Relaxed structures: Pbam PbZrO3(100) on P4/nmm LaCuOSe(102)

1 cell of PbZrO3(100) on 2 of LaCuOSe(102), with [001] along [010]; the film is strained by +0.9% and −1.3% in the plane and +0.3% along its normal. The learned potential PET-MAD placed the film on the substrate, for up to three pairs of terminations. DFT then relaxed up to 6 Å on each side of the interface, with the rest of the substrate held and the rest of the film rigid, and the same atoms of each slab alone.

The interface (28 Cu, 28 La, 112 O, 28 Pb, 28 Se and 28 Zr atoms), relaxed in r2SCAN+rVV10:
252
Lattice="8.0851 0 0 0 11.9122 0 0 0 56" pbc="T T F"
O 0 1.399 7.198
O 4.043 1.399 7.198
Se -0.001 9.895 7.556
Se 4.042 9.895 7.556
Cu 0.002 7.51 7.716
Cu 4.044 7.51 7.716
La 2.017 0.488 7.947
La 6.059 0.488 7.947
La 4.041 3.62 7.875
La 8.084 3.62 7.875
Se 2.021 6.237 7.954
Se 6.064 6.237 7.954
O 2.021 2.746 8.642
O 6.063 2.746 8.642
Cu 2.023 8.868 8.642
Cu 6.065 8.868 8.642
Cu 0.005 10.063 10.021
Cu 4.048 10.063 10.021
O -0.001 4.103 10.125
O 4.042 4.103 10.125
Se 0.002 0.611 10.581
Se 4.044 0.611 10.581
La 4.042 6.408 10.748
La 8.084 6.408 10.748
La 2.019 3.207 10.995
La 6.062 3.207 10.995
Se 2.024 8.999 11.106
Se 6.066 8.999 11.106
O 2.022 5.494 11.579
O 6.064 5.494 11.579
Cu 2.024 11.438 11.559
Cu 6.067 11.438 11.559
Cu 0 0.937 13.056
Cu 4.043 0.937 13.056
O 0 6.893 13.056
O 4.043 6.893 13.056
Se 0 3.389 13.543
Se 4.043 3.389 13.543
La 0 9.172 13.702
La 4.043 9.172 13.702
La 2.021 5.986 13.895
La 6.064 5.986 13.895
Se 2.021 11.77 14.054
Se 6.064 11.77 14.054
Cu 2.021 2.309 14.54
Cu 6.064 2.309 14.54
O 2.021 8.265 14.54
O 6.064 8.265 14.54
Cu 0 3.681 16.025
Cu 4.043 3.681 16.025
O 0 9.637 16.025
O 4.043 9.637 16.025
Se 0 6.133 16.511
Se 4.043 6.133 16.511
La 0 0.004 16.671
La 4.043 0.004 16.671
La 2.021 8.729 16.863
La 6.064 8.729 16.863
Se 2.021 2.601 17.023
Se 6.064 2.601 17.023
Cu 2.021 5.053 17.509
Cu 6.064 5.053 17.509
O 2.021 11.009 17.509
O 6.064 11.009 17.509
O 0 0.469 18.994
O 4.043 0.469 18.994
Cu 0 6.425 18.994
Cu 4.043 6.425 18.994
Se 0 8.876 19.48
Se 4.043 8.876 19.48
La 0 2.748 19.639
La 4.043 2.748 19.639
La 2.021 11.473 19.832
La 6.064 11.473 19.832
Se 2.021 5.345 19.991
Se 6.064 5.345 19.991
O 2.021 1.84 20.478
O 6.064 1.84 20.478
Cu 2.021 7.797 20.478
Cu 6.064 7.797 20.478
Cu 0.002 9.163 21.912
Cu 4.045 9.175 21.911
O 0.001 3.203 22.022
O 4.043 3.191 22.041
Se 0 11.616 22.363
Se 4.043 11.635 22.368
La 2.014 2.308 22.833
La 6.073 2.308 22.833
La 0.002 5.399 22.845
La 4.044 5.404 22.814
Se 2.023 7.987 22.893
Se 6.067 7.987 22.892
Cu 2.025 10.42 23.184
Cu 6.059 10.42 23.184
O 2.032 4.545 23.644
O 6.057 4.545 23.644
Cu 0.004 0.107 24.782
Cu 4.046 0.074 24.788
O 0.003 5.949 25.231
O 4.045 5.957 25.208
La 0.003 8.335 25.335
La 4.045 8.333 25.33
Se 0.003 2.531 25.625
Se 2.029 10.837 25.618
Se 6.063 10.837 25.618
Se 4.046 2.559 25.832
Cu 2.029 1.316 25.884
Cu 6.062 1.316 25.884
La 2.042 5.167 26.175
La 6.048 5.167 26.175
O 2.015 7.58 26.343
O 6.076 7.58 26.343
O 4.046 8.979 27.57
O 0.003 9.066 27.594
Zr 2.01 8.815 28.076
Zr 6.081 8.815 28.076
Pb 0.004 0.121 28.228
Pb 4.046 11.749 28.204
O 2.401 4.746 28.669
O 5.692 4.746 28.668
Pb 4.046 3.196 29.087
O 2.252 10.549 29.06
O 5.839 10.549 29.06
O 1.577 1.385 29.344
O 6.515 1.385 29.345
O 1.878 7.52 29.464
O 6.214 7.52 29.464
O 4.046 0.217 30.519
Pb 0.004 2.652 30.521
Zr 2.025 5.737 30.481
Zr 6.068 5.737 30.481
O 0.004 5.442 30.645
O 0.004 11.351 30.6
Zr 2.021 11.835 30.831
Zr 6.071 11.834 30.83
O 4.046 6.133 30.904
Pb 4.046 8.796 31.001
Pb 0.004 8.743 31.051
O 2.296 10.132 31.998
O 5.797 10.131 31.998
O 2.265 4.337 32.103
O 5.827 4.336 32.103
O 1.66 1.319 32.244
O 6.432 1.317 32.245
O 1.655 7.223 32.171
O 6.438 7.222 32.172
Pb 4.047 5.733 33.214
Pb 0.004 5.9 33.289
O 4.046 8.372 33.316
O 0.004 9.183 33.454
Zr 2.023 2.839 33.551
Zr 6.069 2.839 33.551
Zr 2.023 8.796 33.68
Zr 6.069 8.795 33.68
O 0.004 3.229 33.784
O 4.046 2.478 33.913
Pb 4.048 11.716 33.864
Pb 0.003 11.826 33.904
O 2.295 10.411 34.924
O 5.8 10.411 34.923
O 1.64 1.357 35.09
O 6.453 1.358 35.091
O 1.831 7.314 35.09
O 6.26 7.313 35.09
O 5.796 4.222 35.249
O 2.297 4.22 35.251
O 4.047 0.236 36.266
Pb 0.006 2.8 36.277
Pb 4.045 2.916 36.314
O 0.004 11.397 36.392
Zr 2.024 5.831 36.5
Zr 6.069 5.831 36.5
Zr 2.024 11.786 36.627
Zr 6.069 11.787 36.627
O 0.004 5.444 36.728
Pb 0.004 8.755 36.85
Pb 4.046 8.865 36.815
O 4.046 6.191 36.865
O 2.293 10.172 37.872
O 5.799 10.173 37.874
O 1.831 1.357 38.038
O 6.265 1.355 38.04
O 1.639 7.315 38.036
O 6.454 7.315 38.036
O 2.291 4.453 38.202
O 5.8 4.45 38.2
Pb 0.004 5.868 39.223
O 4.046 8.434 39.209
Pb 4.048 5.755 39.264
Zr 2.023 2.839 39.447
Zr 6.069 2.839 39.448
O 0.004 9.183 39.351
Zr 2.023 8.796 39.577
Zr 6.069 8.795 39.577
O 0.004 3.229 39.681
O 4.046 2.478 39.81
Pb 4.048 11.716 39.761
Pb 0.003 11.826 39.801
O 2.295 10.411 40.821
O 5.8 10.411 40.82
O 1.64 1.357 40.987
O 6.453 1.358 40.988
O 1.831 7.314 40.987
O 6.26 7.313 40.986
O 2.297 4.22 41.148
O 5.796 4.222 41.146
O 4.047 0.236 42.163
Pb 0.006 2.8 42.173
Pb 4.045 2.916 42.211
O 0.004 11.397 42.289
Zr 2.024 5.831 42.397
Zr 6.069 5.831 42.397
Zr 2.024 11.786 42.524
Zr 6.069 11.787 42.524
O 0.004 5.444 42.625
Pb 0.004 8.755 42.747
Pb 4.046 8.865 42.712
O 4.046 6.191 42.762
O 5.817 10.14 43.697
O 2.35 10.232 43.81
O 1.879 1.412 43.889
O 1.617 7.321 43.889
O 6.455 7.309 43.904
O 6.306 1.294 44.036
O 2.256 4.51 44.129
O 5.865 4.46 44.098
O 4.033 8.392 45.016
Pb 4.044 5.811 45.123
Pb 0.029 5.926 45.057
O 8.061 9.152 45.215
Zr 2.006 2.818 45.289
Zr 6.098 2.849 45.361
Zr 6.018 8.813 45.462
Zr 2.01 8.873 45.502
O 0.043 3.27 45.642
O 4.071 2.789 45.723
Pb 3.811 11.662 45.933
Pb 7.613 11.707 45.927
O 5.8 10.501 46.515
O 1.944 7.262 46.808
O 2.37 10.301 46.759
O 6.131 7.301 46.853
O 6.481 1.527 46.972
O 1.942 1.669 47.043
O 2.228 4.33 47.21
O 5.954 4.272 47.169
Pb 0.044 2.717 47.964
Pb 3.829 2.824 47.964
Zr 6.071 5.914 48.178
Zr 2.047 5.98 48.211
O 0.018 5.816 48.76
O 4.066 5.935 48.819

The strained slab of Pbam PbZrO3(100) alone (84 O, 28 Pb and 28 Zr atoms), relaxed in r2SCAN+rVV10:
140
Lattice="8.0851 0 0 0 11.9122 0 0 0 34.56" pbc="T T F"
O 4.051 8.705 6.484
O 8.082 8.717 6.582
Zr 2.02 8.601 7.132
Zr 6.065 8.634 7.147
Pb 3.997 11.475 7.289
Pb 0.06 11.88 7.339
Pb 4.018 2.919 8.022
O 2.226 10.261 8.136
O 5.862 10.294 8.164
O 1.704 1.107 8.293
O 6.521 1.172 8.321
O 6.079 7.244 8.436
O 1.988 7.292 8.493
O 2.504 4.25 8.652
O 5.764 4.059 8.83
O 4.061 0.091 9.481
Pb 7.701 2.828 9.456
O 0.014 11.326 9.69
Zr 2.062 5.699 9.88
Zr 6.008 5.763 9.902
Zr 6.089 11.802 9.969
Zr 2.005 11.876 9.988
O 8.075 5.473 10.076
Pb 4.014 8.78 10.228
Pb 0.044 8.695 10.267
O 4.044 6.248 10.354
O 2.284 10.181 11.184
O 5.805 10.222 11.226
O 6.351 1.456 11.253
O 1.808 1.343 11.405
O 1.65 7.368 11.375
O 6.447 7.369 11.362
O 2.232 4.538 11.651
O 5.878 4.55 11.673
Pb 0.004 5.832 12.552
O 4.048 8.454 12.568
Pb 4.035 5.793 12.679
O 0.005 9.197 12.69
Zr 2.024 2.854 12.786
Zr 6.07 2.853 12.787
Zr 2.024 8.811 12.916
Zr 6.07 8.81 12.916
O 0.005 3.243 13.02
O 4.047 2.492 13.149
Pb 4.049 11.73 13.1
Pb 0.004 11.84 13.14
O 2.295 10.425 14.16
O 5.8 10.425 14.159
O 1.641 1.372 14.326
O 6.454 1.372 14.327
O 1.832 7.328 14.326
O 6.26 7.327 14.325
O 2.298 4.234 14.487
O 5.797 4.236 14.485
O 4.048 0.25 15.502
Pb 0.006 2.814 15.512
Pb 4.046 2.93 15.55
O 0.004 11.411 15.628
Zr 2.025 5.845 15.736
Zr 6.07 5.845 15.736
Zr 2.025 11.8 15.863
Zr 6.07 11.801 15.863
O 0.005 5.458 15.964
O 4.047 6.205 16.101
Pb 0.004 8.769 16.086
Pb 4.047 8.879 16.051
O 2.293 10.186 17.108
O 5.8 10.187 17.11
O 1.832 1.371 17.274
O 6.266 1.369 17.276
O 1.639 7.329 17.272
O 6.455 7.329 17.272
O 2.292 4.467 17.438
O 5.801 4.465 17.436
O 4.047 8.449 18.445
Pb 4.049 5.769 18.5
Pb 0.004 5.883 18.459
O 0.005 9.197 18.587
Zr 2.024 2.854 18.683
Zr 6.07 2.853 18.684
Zr 2.024 8.811 18.812
Zr 6.07 8.81 18.813
O 0.005 3.243 18.917
O 4.047 2.492 19.046
Pb 4.049 11.73 18.997
Pb 0.004 11.84 19.037
O 2.295 10.425 20.057
O 5.8 10.425 20.056
O 1.641 1.372 20.223
O 6.454 1.372 20.224
O 1.832 7.328 20.223
O 6.26 7.327 20.222
O 2.298 4.234 20.384
O 5.797 4.236 20.382
O 4.048 0.25 21.399
Pb 0.006 2.814 21.409
Pb 4.046 2.93 21.447
O 0.004 11.411 21.525
Zr 2.025 5.845 21.633
Zr 6.07 5.845 21.633
Zr 2.025 11.8 21.76
Zr 6.07 11.801 21.76
O 0.005 5.458 21.861
Pb 4.047 8.879 21.948
O 4.047 6.205 21.998
Pb 0.004 8.769 21.982
O 5.818 10.154 22.933
O 2.35 10.246 23.046
O 1.88 1.427 23.125
O 1.618 7.335 23.125
O 6.456 7.323 23.14
O 6.307 1.309 23.272
O 5.866 4.474 23.334
O 2.256 4.524 23.365
Pb 0.03 5.94 24.293
O 4.033 8.406 24.251
Pb 4.045 5.826 24.359
Zr 2.006 2.833 24.525
O 8.062 9.166 24.451
Zr 6.099 2.864 24.597
Zr 6.019 8.827 24.698
Zr 2.01 8.887 24.738
O 0.044 3.284 24.878
O 4.071 2.803 24.959
Pb 3.811 11.677 25.169
Pb 7.614 11.721 25.163
O 5.8 10.515 25.751
O 1.944 7.276 26.044
O 2.371 10.316 25.995
O 6.131 7.315 26.089
O 6.482 1.542 26.208
O 1.943 1.683 26.279
O 2.229 4.344 26.446
O 5.955 4.286 26.405
Pb 0.044 2.731 27.2
Pb 3.83 2.839 27.2
Zr 6.072 5.928 27.413
Zr 2.048 5.994 27.447
O 0.019 5.83 27.995
O 4.067 5.949 28.055

The interface (28 Cu, 28 La, 112 O, 28 Pb, 28 Se and 28 Zr atoms), relaxed in r2SCAN+rVV10:
252
Lattice="8.0851 0 0 0 11.9122 0 0 0 56" pbc="T T F"
O 0 1.399 6.978
O 4.043 1.399 6.978
Se -0.001 9.895 7.336
Se 4.042 9.895 7.336
Cu 0.002 7.51 7.496
Cu 4.044 7.51 7.496
La 2.017 0.488 7.726
La 6.059 0.488 7.726
La 4.041 3.62 7.654
La 8.084 3.62 7.654
Se 2.021 6.237 7.733
Se 6.064 6.237 7.733
O 2.021 2.746 8.421
O 6.063 2.746 8.421
Cu 2.023 8.868 8.421
Cu 6.065 8.868 8.421
Cu 0.005 10.063 9.801
Cu 4.048 10.063 9.801
O -0.001 4.103 9.905
O 4.042 4.103 9.905
Se 0.002 0.611 10.36
Se 4.044 0.611 10.36
La 4.042 6.408 10.527
La 8.084 6.408 10.527
La 2.019 3.207 10.775
La 6.062 3.207 10.775
Se 2.024 8.999 10.886
Se 6.066 8.999 10.886
Cu 2.024 11.438 11.338
Cu 6.067 11.438 11.338
O 2.022 5.494 11.358
O 6.064 5.494 11.358
Cu 0 0.937 12.835
Cu 4.043 0.937 12.835
O 0 6.893 12.835
O 4.043 6.893 12.835
Se 0 3.389 13.322
Se 4.043 3.389 13.322
La 0 9.172 13.481
La 4.043 9.172 13.481
La 2.021 5.986 13.674
La 6.064 5.986 13.674
Se 2.021 11.77 13.833
Se 6.064 11.77 13.833
Cu 2.021 2.309 14.32
Cu 6.064 2.309 14.32
O 2.021 8.265 14.32
O 6.064 8.265 14.32
Cu 0 3.681 15.804
Cu 4.043 3.681 15.804
O 0 9.637 15.804
O 4.043 9.637 15.804
Se 0 6.133 16.291
Se 4.043 6.133 16.291
La 0 0.004 16.45
La 4.043 0.004 16.45
La 2.021 8.729 16.643
La 6.064 8.729 16.643
Se 2.021 2.601 16.802
Se 6.064 2.601 16.802
Cu 2.021 5.053 17.289
Cu 6.064 5.053 17.289
O 2.021 11.009 17.289
O 6.064 11.009 17.289
O 0 0.469 18.773
O 4.043 0.469 18.773
Cu 0 6.425 18.773
Cu 4.043 6.425 18.773
Se 0 8.876 19.26
Se 4.043 8.876 19.26
La 0 2.748 19.419
La 4.043 2.748 19.419
La 2.021 11.473 19.612
La 6.064 11.473 19.612
Se 2.021 5.345 19.771
Se 6.064 5.345 19.771
O 2.021 1.84 20.258
O 6.064 1.84 20.258
Cu 2.021 7.797 20.258
Cu 6.064 7.797 20.258
Cu 0.003 9.196 21.74
Cu 4.045 9.194 21.736
O 0 3.232 21.752
O 4.043 3.228 21.759
Se 0 11.635 22.185
Se 4.042 11.637 22.191
La 0.001 5.507 22.383
La 4.043 5.505 22.38
La 2.019 2.311 22.59
La 6.067 2.311 22.59
Se 2.021 8.087 22.707
Se 6.067 8.088 22.707
Cu 2.018 10.544 23.224
Cu 6.065 10.546 23.226
O 2.025 4.614 23.255
O 6.061 4.614 23.255
O 0.001 5.97 24.738
Cu 4.044 11.802 24.655
Cu 0 11.863 24.654
O 4.043 5.962 24.75
Se 0.001 2.49 25.345
La 0.001 8.314 25.311
La 4.044 8.324 25.276
Se 4.043 2.472 25.423
La 2.023 5.099 25.527
La 6.064 5.099 25.527
Cu 2.016 1.257 25.67
Cu 6.071 1.257 25.671
Se 1.993 10.784 25.682
Se 6.094 10.784 25.684
O 2.029 7.403 26.166
O 6.058 7.403 26.165
O 4.043 8.607 27.59
O 0.001 8.498 27.663
Zr 2.03 8.298 28.168
Zr 6.056 8.298 28.168
Pb 4.042 11.536 28.278
Pb 0.001 5.183 28.537
O 2.038 6.711 29.234
O 6.049 6.71 29.233
O 2.146 9.841 29.439
O 5.941 9.84 29.441
O 2.598 0.799 29.61
O 5.488 0.798 29.609
O 1.495 3.897 29.555
O 6.591 3.897 29.556
Pb 4.044 2.184 30.697
Pb 0.002 2.533 30.685
O 0.001 5.808 30.803
O 4.043 5.19 30.879
Zr 1.992 11.268 30.913
Zr 6.095 11.269 30.912
Zr 2.071 5.311 30.987
Zr 6.015 5.311 30.986
O 0 11.666 31.099
Pb 4.043 8.29 31.195
Pb 0 8.127 31.3
O 4.043 10.791 31.34
O 2.134 7.052 32.183
O 5.952 7.053 32.182
O 1.736 3.878 32.432
O 6.35 3.879 32.433
O 2.405 0.861 32.48
O 5.681 0.862 32.479
O 1.667 9.9 32.525
O 6.42 9.9 32.525
O 4.043 8.601 33.558
Pb 4.044 11.335 33.603
O 0 7.947 33.726
Pb 0.001 11.178 33.657
Zr 2.02 2.379 33.822
Zr 6.066 2.38 33.822
Zr 2.02 8.334 33.951
Zr 6.066 8.335 33.952
O 0.001 1.99 34.055
Pb 4.045 5.415 34.135
O 4.043 2.741 34.185
Pb 0 5.304 34.176
O 2.291 6.72 35.195
O 5.796 6.72 35.195
O 1.637 3.861 35.362
O 6.449 3.86 35.362
O 1.828 9.817 35.361
O 6.256 9.817 35.361
O 2.294 0.998 35.523
O 5.793 0.997 35.521
Pb 0.002 2.418 36.548
O 4.044 4.983 36.538
Pb 4.042 2.302 36.585
O 0 5.734 36.664
Zr 2.02 11.3 36.772
Zr 6.066 11.3 36.772
Zr 2.021 5.345 36.898
Zr 6.066 5.343 36.899
O 0 11.687 37
Pb 4.043 8.266 37.086
Pb 0 8.376 37.121
O 4.043 10.939 37.137
O 2.289 6.959 38.144
O 5.796 6.957 38.145
O 1.828 3.862 38.31
O 6.261 3.863 38.312
O 1.635 9.815 38.307
O 6.451 9.816 38.308
O 2.288 0.765 38.473
O 5.796 0.768 38.472
O 4.042 8.696 39.481
Pb 0 11.262 39.495
Pb 4.045 11.376 39.536
O 0 7.947 39.623
Zr 2.02 2.379 39.719
Zr 6.066 2.38 39.719
Zr 2.02 8.334 39.848
Zr 6.066 8.335 39.848
O 0.001 1.99 39.952
Pb 4.045 5.415 40.032
O 4.043 2.741 40.082
Pb 0 5.304 40.073
O 2.291 6.72 41.092
O 5.796 6.72 41.092
O 1.637 3.861 41.259
O 6.449 3.86 41.259
O 1.828 9.817 41.258
O 6.256 9.817 41.258
O 2.294 0.998 41.42
O 5.793 0.997 41.418
Pb 0.002 2.418 42.445
O 4.044 4.983 42.435
Pb 4.042 2.302 42.482
O 0 5.734 42.561
Zr 2.02 11.3 42.669
Zr 6.066 11.3 42.669
Zr 2.021 5.345 42.795
Zr 6.066 5.343 42.796
O 0 11.687 42.897
Pb 4.043 8.266 42.983
Pb 0 8.376 43.018
O 4.043 10.939 43.034
O 1.659 9.729 44.115
O 6.424 9.727 44.112
O 1.763 3.857 44.177
O 6.329 3.858 44.18
O 2.366 6.862 44.153
O 5.718 6.862 44.152
O 2.194 0.668 44.394
O 5.891 0.669 44.395
O 4.042 8.823 45.264
Pb 0 11.533 45.33
Pb 4.043 11.402 45.398
Zr 2.059 2.406 45.638
Zr 6.028 2.406 45.638
O 0 7.979 45.554
O 0.001 1.909 45.657
O 4.044 2.542 45.692
Zr 2.005 8.36 45.686
Zr 6.08 8.362 45.686
Pb 8.081 5.144 45.922
Pb 4.04 5.494 45.985
O 1.482 3.806 47.043
O 6.599 3.808 47.046
O 2.633 6.953 47.062
O 5.447 6.957 47.06
O 5.968 9.758 47.247
O 2.013 0.933 47.302
O 6.079 0.942 47.309
O 2.122 9.75 47.255
Pb 8.083 2.53 48.19
Pb 4.037 8.063 48.368
Zr 2.039 11.308 48.431
Zr 6.055 11.309 48.43
O 0.004 11.333 49.001
O 4.047 11.219 49.059

The strained slab of Pbam PbZrO3(100) alone (84 O, 28 Pb and 28 Zr atoms), relaxed in r2SCAN+rVV10:
140
Lattice="8.0851 0 0 0 11.9122 0 0 0 34.56" pbc="T T F"
O 0.005 8.399 6.517
O 4.046 8.384 6.6
Zr 2.004 8.364 7.163
Zr 6.09 8.363 7.163
Pb 0.003 5.204 7.291
Pb 4.032 11.566 7.296
O 1.804 6.815 8.283
O 6.289 6.811 8.279
O 2.103 9.899 8.356
O 5.993 9.889 8.363
O 1.434 4.011 8.54
O 6.658 4.009 8.54
O 2.628 0.792 8.561
O 5.45 0.784 8.557
Pb 4.044 2.191 9.74
Pb 0.005 2.641 9.697
O 4.045 5.36 9.846
Zr 1.984 11.3 9.926
Zr 6.101 11.3 9.922
Zr 2.042 5.353 9.967
Zr 6.048 5.352 9.966
O 0 11.704 10.063
O 0.002 5.808 10.22
Pb 4.045 8.227 10.183
Pb 0 8.078 10.27
O 4.043 10.812 10.283
O 2.205 7.125 11.182
O 5.885 7.127 11.18
O 2.417 0.913 11.412
O 5.669 0.915 11.411
O 1.809 3.877 11.399
O 6.28 3.879 11.4
O 1.683 9.969 11.532
O 6.402 9.97 11.532
O 4.044 8.691 12.574
Pb 4.045 11.293 12.578
O 0.001 7.969 12.71
Pb 0 11.185 12.681
Zr 2.021 2.4 12.806
Zr 6.067 2.401 12.806
Zr 2.021 8.355 12.935
Zr 6.067 8.357 12.936
O 0.002 2.011 13.04
Pb 4.045 5.436 13.119
O 4.044 2.762 13.169
Pb 0.001 5.326 13.16
O 2.292 6.741 14.18
O 5.797 6.741 14.179
O 1.638 3.882 14.346
O 6.45 3.882 14.346
O 1.829 9.838 14.346
O 6.257 9.839 14.345
O 2.295 1.02 14.507
O 5.794 1.018 14.505
Pb 0.003 2.44 15.532
O 4.045 5.004 15.522
Pb 4.043 2.324 15.569
O 0.001 5.755 15.648
Zr 2.021 11.321 15.756
Zr 6.067 11.321 15.756
Zr 2.022 5.366 15.883
Zr 6.066 5.365 15.883
O 0.001 11.708 15.984
Pb 4.043 8.287 16.07
Pb 0.001 8.397 16.105
O 4.044 10.961 16.121
O 2.29 6.98 17.128
O 5.797 6.979 17.129
O 1.829 3.883 17.294
O 6.262 3.885 17.296
O 1.636 9.837 17.292
O 6.452 9.838 17.292
O 2.289 0.787 17.457
O 5.797 0.789 17.456
O 4.043 8.717 18.465
Pb 0.001 11.284 18.479
Pb 4.046 11.397 18.52
O 0.001 7.969 18.607
Zr 2.021 2.4 18.703
Zr 6.067 2.401 18.703
Zr 2.021 8.355 18.832
Zr 6.067 8.357 18.833
O 0.002 2.011 18.936
Pb 4.045 5.436 19.016
O 4.044 2.762 19.066
Pb 0.001 5.326 19.057
O 2.292 6.741 20.077
O 5.797 6.741 20.076
O 1.638 3.882 20.243
O 6.45 3.882 20.243
O 1.829 9.838 20.242
O 6.257 9.839 20.242
O 2.295 1.02 20.404
O 5.794 1.018 20.402
Pb 0.003 2.44 21.429
O 4.045 5.004 21.419
Pb 4.043 2.324 21.466
O 0.001 5.755 21.545
Zr 2.021 11.321 21.653
Zr 6.067 11.321 21.653
Zr 2.022 5.366 21.78
Zr 6.066 5.365 21.78
O 0.001 11.708 21.881
Pb 4.043 8.287 21.967
Pb 0.001 8.397 22.002
O 4.044 10.961 22.018
O 2.367 6.883 23.137
O 5.719 6.883 23.136
O 6.425 9.749 23.097
O 1.66 9.751 23.099
O 1.764 3.878 23.161
O 6.329 3.88 23.164
O 2.195 0.69 23.378
O 5.892 0.691 23.379
O 4.043 8.845 24.248
Pb 0.001 11.555 24.315
Pb 4.044 11.424 24.382
O 0.001 8 24.538
O 0.002 1.93 24.641
Zr 2.059 2.428 24.622
Zr 6.029 2.428 24.622
O 4.045 2.563 24.676
Zr 2.006 8.382 24.671
Zr 6.081 8.384 24.67
Pb 8.082 5.165 24.906
Pb 4.041 5.515 24.969
O 1.483 3.827 26.027
O 6.6 3.829 26.03
O 2.634 6.975 26.046
O 5.448 6.979 26.044
O 2.123 9.771 26.239
O 5.969 9.779 26.231
O 2.014 0.955 26.286
O 6.08 0.963 26.293
Pb 8.084 2.552 27.174
Pb 4.038 8.084 27.352
Zr 2.039 11.329 27.415
Zr 6.056 11.33 27.414
O 4.048 11.24 28.043
O 0.005 11.354 27.985
